Relaxed surfaces of CdBeSe2 (Pna21)

Miller indices refer to the conventional cell with roughly a = 6.8 Å, b = 8.1 Å, c = 6.6 Å. A slab's termination, or an adsorbate's site, needn't be the most stable one. Unless it was free, the lattice is the bulk crystal's, which may come from another functional.

A (010) slab (8 Be, 8 Cd and 16 Se atoms), relaxed in r2SCAN:
32
Lattice="6.5254 0 0 0 6.7848 0 0 0 28.8675" pbc="T T F"
Se 0.554 6.105 7.076
Se 4.334 3.661 7.512
Cd 3 5.839 7.823
Be 6.357 4.277 7.909
Se 1.067 3.02 9.189
Cd 0.018 0.584 9.32
Be 3.364 2.93 9.366
Se 3.916 0.742 9.641
Se 3.938 4.137 11.198
Be 3.308 6.308 11.434
Cd 0.053 3.98 11.465
Se 1.053 6.427 11.608
Se 4.326 0.362 13.228
Be 0.047 0.474 13.422
Cd 3.305 2.793 13.395
Se 0.672 2.636 13.659
Se 0.672 6.028 15.208
Be 0.047 3.867 15.445
Cd 3.305 6.186 15.472
Se 4.326 3.754 15.64
Se 1.053 3.034 17.259
Cd 0.053 0.587 17.402
Be 3.308 2.915 17.433
Se 3.938 0.745 17.67
Se 3.916 4.135 19.227
Cd 0.018 3.976 19.548
Be 3.364 6.322 19.501
Se 1.067 6.412 19.679
Be 6.357 0.885 20.959
Cd 3 2.446 21.044
Se 4.334 0.269 21.356
Se 0.554 2.712 21.792

A (010) slab (8 Be, 8 Cd and 16 Se atoms), relaxed in r2SCAN:
32
Lattice="6.5254 0 0 0 6.7848 0 0 0 28.8669" pbc="T T F"
Se 4.33 0.284 7.079
Se 0.536 2.741 7.485
Cd 3.047 2.379 7.819
Be 6.24 0.78 7.891
Se 0.676 6.064 9.173
Be 0.044 3.858 9.344
Cd 3.347 6.188 9.359
Se 4.322 3.762 9.651
Se 1.07 3.041 11.183
Cd 0.059 0.605 11.418
Be 3.318 2.907 11.453
Se 3.936 0.73 11.622
Se 3.933 4.129 13.232
Cd 0.046 3.993 13.427
Be 3.322 6.296 13.416
Se 1.077 6.419 13.65
Se 4.34 0.366 15.216
Cd 3.309 2.792 15.44
Be 0.059 0.489 15.451
Se 0.67 2.656 15.635
Se 0.673 6.055 17.245
Be 0.056 3.878 17.414
Cd 3.322 6.179 17.449
Se 4.333 3.744 17.684
Se 1.059 3.023 19.215
Cd 0.084 0.596 19.508
Be 3.307 2.926 19.523
Se 3.938 0.721 19.694
Cd 6.31 4.406 21.048
Be 2.978 6.005 20.976
Se 3.799 4.044 21.382
Se 1.067 6.501 21.788

A (100) slab (8 Be, 8 Cd and 16 Se atoms), relaxed in r2SCAN:
32
Lattice="6.5254 0 0 0 8.0323 0 0 0 26.0363" pbc="T T F"
Se 0.503 2.809 7.072
Se 1.024 7.26 7.402
Cd 2.928 2.981 7.79
Be 3.025 7.104 8.025
Se 4.309 0.804 8.236
Be 0.115 1.033 8.347
Cd 0.107 5.029 8.424
Se 3.946 5.243 8.699
Se 0.678 1.201 10.565
Cd 3.321 0.965 10.746
Se 1.071 4.796 10.932
Be 3.312 5.008 10.87
Se 4.346 3.206 11.69
Be 0.076 2.994 11.783
Cd 0.064 7.032 11.907
Se 3.949 6.797 12.079
Se 0.687 2.781 13.957
Cd 3.327 3.016 14.129
Be 3.339 7.01 14.254
Se 1.083 7.223 14.346
Se 4.334 0.78 15.104
Be 0.05 0.992 15.166
Cd 0.059 4.981 15.29
Se 3.941 5.217 15.472
Se 0.684 1.227 17.338
Cd 3.37 1.012 17.612
Be 3.378 5.049 17.689
Se 1.046 4.82 17.801
Be 6.288 3.088 18.011
Cd 6.19 6.997 18.246
Se 4.287 3.243 18.635
Se 3.766 6.825 18.964

A (320) slab (24 Be, 24 Cd and 48 Se atoms), relaxed in r2SCAN:
96
Lattice="6.5254 0 0 0 27.6548 0 0 0 24.7983" pbc="T T F"
Se 0.612 21.272 7.142
Se 4.371 23.632 7.074
Se 4.358 2.503 7.262
Se 0.583 13.979 7.311
Se 1.106 0.732 7.378
Se 3.839 17.068 7.421
Se 1.08 7.176 7.578
Se 3.815 9.703 7.6
Cd 3.079 21.536 7.839
Be 6.406 2.41 7.926
Cd 2.999 14.657 7.863
Be 6.285 23.099 7.864
Be 3.157 0.915 8.023
Cd 6.33 9.366 7.963
Cd 6.233 16.307 7.952
Be 3.088 7.743 8.069
Se 4.334 6.299 9.107
Se 0.669 3.978 9.225
Cd 3.328 3.85 9.269
Be 0.087 6.181 9.289
Se 4.298 12.88 9.316
Be 0.042 13.136 9.288
Cd 3.353 24.634 9.269
Cd 0.085 26.989 9.342
Be 3.292 10.862 9.429
Cd 0.059 20.118 9.432
Se 0.685 24.379 9.407
Se 1.034 11.123 9.479
Be 3.331 17.77 9.462
Se 3.954 27.222 9.541
Se 1.064 17.68 9.734
Se 3.948 19.939 9.75
Se 0.676 14.36 11.136
Se 4.336 16.631 11.134
Se 0.682 7.065 11.31
Se 4.338 23.191 11.319
Cd 3.326 7.324 11.369
Se 3.929 9.924 11.417
Cd 3.322 14.184 11.413
Be 0.067 16.53 11.386
Be 0.064 23.449 11.392
Be 3.314 0.467 11.525
Cd 0.036 2.734 11.508
Cd 0.05 9.656 11.473
Be 3.334 21.197 11.535
Se 1.083 21.455 11.502
Se 1.062 0.301 11.635
Se 3.918 2.638 11.619
Se 0.655 24.676 13.179
Se 4.325 27.013 13.163
Se 4.345 5.859 13.296
Be 0.071 6.117 13.264
Cd 3.313 17.658 13.325
Cd 3.299 24.58 13.29
Be 0.052 26.848 13.273
Be 3.326 3.865 13.406
Be 3.33 10.785 13.412
Cd 0.059 13.131 13.385
Se 0.667 17.39 13.381
Cd 0.063 19.991 13.43
Se 1.076 4.123 13.48
Se 3.944 20.249 13.488
Se 1.073 10.683 13.664
Se 3.938 12.955 13.662
Se 0.686 7.376 15.048
Se 4.327 9.634 15.065
Se 0.691 0.092 15.257
Be 0.068 9.544 15.337
Se 4.297 16.191 15.319
Se 3.948 2.935 15.391
Cd 3.322 7.196 15.366
Be 0.029 16.452 15.37
Cd 3.347 0.325 15.457
Cd 0.091 2.68 15.529
Be 3.305 14.178 15.51
Se 1.035 14.434 15.483
Be 3.35 21.133 15.509
Cd 0.066 23.464 15.53
Se 3.932 23.336 15.574
Se 1.071 21.015 15.691
Be 6.35 19.571 16.729
Cd 2.97 11.007 16.846
Cd 3.067 17.948 16.835
Be 6.42 26.399 16.775
Be 3.022 4.215 16.934
Cd 6.262 12.657 16.935
Be 3.143 24.904 16.872
Cd 6.341 5.779 16.959
Se 0.552 17.611 17.198
Se 4.343 20.138 17.221
Se 0.577 10.246 17.377
Se 4.369 26.582 17.42
Se 3.846 13.335 17.487
Se 1.096 24.811 17.537
Se 1.108 3.682 17.725
Se 3.875 6.043 17.657

A (110) slab (8 Be, 8 Cd and 16 Se atoms), relaxed in r2SCAN with the first 14 atoms held:
32
Lattice="6.5254 0 0 0 10.5143 0 0 0 24.2395" pbc="T T F"
Cd 3.263 2.358 10.237
Se 0.628 2.09 10.283
Cd 0.001 8.391 11.157
Se 3.891 8.302 11.413
Be 3.273 6.145 11.628
Se 1.028 6.057 11.866
Se 4.291 1.267 12.42
Be 0.01 1.518 12.373
Be 3.273 9.859 12.931
Se 1.028 10.109 12.884
Se 4.291 5.319 13.438
Be 0.01 5.231 13.677
Se 0.628 3.075 13.892
Cd 3.263 2.985 14.148
Se 4.272 7.447 7.146
Se 1.027 5.7 7.589
Be 6.315 7.442 7.79
Se 4.258 1.048 8.176
Be 3.082 6.01 8.164
Se 0.657 9.242 8.704
Cd 3.371 9.217 8.891
Be 6.155 0.644 8.976
Cd 0.044 4.67 9.789
Se 3.902 4.925 9.868
Cd 2.91 6.901 14.981
Se 3.928 9.314 15.03
Cd 0.094 8.901 15.155
Se 0.504 6.33 15.563
Cd 6.245 1.811 16.031
Be 2.924 0.325 16.283
Se 3.781 2.255 16.629
Se 1.02 10.4 17.124

A (210) slab (16 Be, 16 Cd and 32 Se atoms), relaxed in r2SCAN with the first 23 atoms held:
64
Lattice="6.5254 0 0 0 17.4385 0 0 0 26.6804" pbc="T T F"
Cd 3.263 13.353 11.146
Se 4.291 15.793 11.163
Be 0.01 15.638 11.364
Be 3.273 2.839 12.028
Se 1.028 3.092 12.058
Se 4.291 4.827 12.111
Be 0.01 5.08 12.141
Be 3.273 9.72 12.804
Se 1.028 9.565 13.006
Cd 0.001 12.005 13.023
Se 3.891 11.843 13.24
Se 0.628 16.287 13.44
Cd 3.263 16.556 13.476
Cd 0.001 1.402 13.818
Se 3.891 1.671 13.854
Se 0.628 6.115 14.054
Cd 3.263 5.954 14.271
Se 4.291 8.393 14.288
Be 0.01 8.239 14.49
Be 3.273 12.878 15.153
Se 1.028 13.131 15.183
Se 4.291 14.866 15.236
Be 0.01 15.119 15.266
Se 0.525 13.543 7.073
Se 3.791 16.613 7.513
Se 0.547 3.429 7.715
Cd 2.926 14.181 7.694
Se 4.308 5.788 7.938
Cd 6.18 15.785 7.957
Cd 3.016 3.612 8.421
Be 6.228 5.167 8.646
Se 1.006 10.412 8.74
Se 4.267 12.234 8.901
Be 0.077 12.421 8.94
Be 3.015 10.542 9.382
Be 3.278 17.099 9.614
Cd 0.006 2 9.849
Se 1.01 16.977 9.866
Se 3.89 1.79 10.12
Se 0.626 6.271 10.319
Cd 3.302 6.506 10.252
Cd 0.045 8.897 10.617
Se 3.896 9.083 10.739
Se 0.622 13.495 10.911
Be 3.301 2.261 15.977
Se 1.026 2.183 16.155
Cd 0.031 4.647 16.24
Se 3.9 4.448 16.355
Se 0.646 8.903 16.541
Cd 3.316 9.099 16.678
Cd 0.039 11.458 17.035
Se 3.888 11.706 16.985
Be 6.288 0.694 17.062
Se 0.652 16.156 17.17
Cd 3.346 16.105 17.427
Se 4.278 1.096 17.578
Be 3.095 5.879 17.795
Be 6.37 7.379 17.877
Se 1.043 5.707 18.427
Se 4.311 7.5 18.504
Be 2.939 12.834 18.631
Cd 6.216 14.337 18.866
Se 1.027 12.197 19.349
Se 3.761 14.582 19.545

A (120) slab (12 Be, 12 Cd and 24 Se atoms), relaxed in r2SCAN:
48
Lattice="6.5254 0 0 0 15.7686 0 0 0 23.0215" pbc="T T F"
Se 4.326 13.628 7.036
Se 3.822 2.196 7.221
Se 4.312 9.426 7.424
Se 3.791 5.846 7.594
Cd 6.198 1.834 8.019
Cd 6.271 5.881 8.031
Be 6.303 9.729 8.041
Be 6.186 13.558 7.995
Se 0.692 11.674 8.409
Cd 3.383 15.649 8.406
Se 1.082 8.059 8.513
Cd 3.412 11.64 8.481
Be 3.378 3.894 8.59
Be 3.409 7.795 8.619
Se 0.715 15.324 8.77
Se 1.087 3.833 8.925
Se 4.367 3.71 10.633
Se 3.969 7.969 10.829
Be 0.091 3.681 10.943
Se 4.336 15.302 10.93
Cd 0.088 7.735 11.002
Cd 0.06 11.717 11.04
Be 0.065 15.519 10.957
Se 3.938 11.702 11.143
Se 0.675 1.722 11.878
Cd 3.323 1.707 11.982
Cd 3.35 5.69 12.02
Be 3.354 9.744 12.078
Be 3.328 13.673 12.064
Se 1.073 13.891 12.092
Se 0.707 5.455 12.193
Se 1.104 9.714 12.388
Se 4.349 9.591 14.097
Se 3.977 13.869 14.252
Be 0.147 5.629 14.402
Be 0.115 9.531 14.432
Cd 0.149 1.784 14.541
Se 4.345 5.365 14.508
Se 3.955 1.75 14.613
Cd 0.12 13.543 14.615
Be 3.04 3.695 14.98
Cd 3.008 7.543 14.99
Cd 2.935 11.59 15.003
Be 2.923 15.634 15.026
Se 0.528 7.578 15.427
Se 1.05 3.998 15.597
Se 0.56 11.229 15.801
Se 1.063 15.564 15.985

A (210) slab (32 Be, 32 Cd and 64 Se atoms), relaxed in r2SCAN:
128
Lattice="6.5254 0 0 0 34.8771 0 0 0 26.9935" pbc="T T F"
Se 1.076 0.395 7.097
Se 4.34 2.182 7.167
Be 3.123 0.524 7.727
Be 6.387 2.003 7.818
Se 1.073 6.784 7.993
Se 1.092 24.209 8.015
Se 3.806 9.289 8.29
Se 3.837 26.701 8.314
Be 3.08 7.291 8.545
Se 0.572 13.575 8.478
Se 0.553 31.03 8.454
Cd 6.323 8.92 8.612
Be 3.093 24.707 8.563
Cd 6.356 26.344 8.63
Se 3.828 16.622 8.928
Cd 0.128 33.579 8.881
Cd 2.992 14.176 9.094
Se 0.575 20.827 9.085
Cd 2.98 31.464 9.069
Se 3.978 33.898 9.059
Cd 3.323 3.291 9.318
Se 0.665 3.43 9.265
Se 4.327 5.743 9.421
Cd 6.227 15.821 9.377
Se 4.356 23.138 9.393
Be 0.079 5.608 9.584
Be 0.16 22.943 9.596
Cd 3.007 20.94 9.831
Be 3.283 10.237 10.235
Be 3.309 27.659 10.249
Se 1.027 10.493 10.314
Se 4.29 12.253 10.346
Be 0.034 12.515 10.346
Se 1.057 27.95 10.305
Be 0.06 29.989 10.338
Se 4.327 29.669 10.376
Be 3.31 17.086 11.032
Be 3.332 34.562 11.136
Cd 0.044 19.479 11.241
Se 1.046 16.995 11.3
Se 1.082 34.388 11.272
Cd 0.051 1.938 11.386
Se 3.935 1.818 11.512
Se 3.943 19.209 11.559
Se 0.677 6.261 11.69
Se 0.703 23.689 11.71
Cd 3.322 6.504 11.784
Cd 3.353 23.97 11.763
Cd 0.04 8.819 12.135
Se 3.919 9.084 12.108
Cd 0.08 26.255 12.115
Se 3.956 26.524 12.126
Se 0.666 13.523 12.319
Se 0.696 30.959 12.313
Cd 3.311 13.308 12.577
Se 4.324 15.773 12.566
Cd 3.336 30.758 12.593
Se 4.359 33.212 12.586
Be 0.057 15.653 12.803
Be 0.087 33.08 12.775
Be 3.35 2.83 13.443
Se 1.099 3.111 13.499
Se 4.348 4.83 13.531
Be 0.064 5.105 13.523
Be 3.327 20.253 13.471
Se 1.086 20.527 13.463
Se 4.362 22.247 13.495
Be 0.088 22.527 13.55
Be 3.32 9.705 14.191
Be 3.35 27.155 14.219
Se 1.061 9.585 14.427
Cd 0.049 12.049 14.416
Se 1.096 27.023 14.408
Cd 0.073 29.477 14.401
Se 3.929 11.835 14.675
Se 3.959 29.276 14.681
Se 0.657 16.274 14.885
Cd 3.302 16.538 14.859
Se 0.693 33.711 14.868
Cd 3.343 33.98 14.878
Cd 0.09 1.387 15.231
Cd 0.059 18.853 15.21
Se 3.966 1.669 15.283
Se 3.94 19.096 15.303
Se 0.68 6.148 15.435
Se 0.673 23.539 15.482
Cd 3.314 23.42 15.607
Se 4.309 8.363 15.694
Se 4.345 25.847 15.721
Cd 3.307 5.879 15.752
Be 0.069 25.672 15.857
Be 0.047 8.272 15.962
Be 3.296 12.843 16.647
Se 1.027 13.104 16.647
Se 1.064 30.565 16.617
Se 4.289 14.864 16.68
Be 3.323 30.246 16.655
Se 4.319 32.284 16.688
Be 0.046 32.576 16.745
Be 0.021 15.121 16.758
Cd 6.27 4.418 17.162
Be 3.422 2.414 17.397
Be 3.342 19.75 17.409
Se 1.093 2.22 17.6
Cd 2.965 9.536 17.616
Se 1.064 19.615 17.573
Se 3.928 21.927 17.728
Cd 0.061 22.067 17.675
Se 3.838 4.531 17.909
Cd 6.255 11.182 17.899
Se 0.716 26.336 17.935
Cd 6.242 28.77 17.925
Se 0.565 8.735 18.066
Cd 3.391 26.656 18.113
Be 6.356 0.651 18.431
Cd 3.06 16.438 18.382
Be 6.343 18.067 18.449
Cd 3.094 33.891 18.363
Se 3.834 11.782 18.516
Se 3.816 29.204 18.54
Se 0.544 16.069 18.704
Se 0.574 33.534 18.68
Se 4.355 1.148 18.978
Se 4.335 18.574 19.001
Be 3.124 23.354 19.176
Be 6.386 24.834 19.266
Se 1.078 23.176 19.827
Se 4.339 24.962 19.897
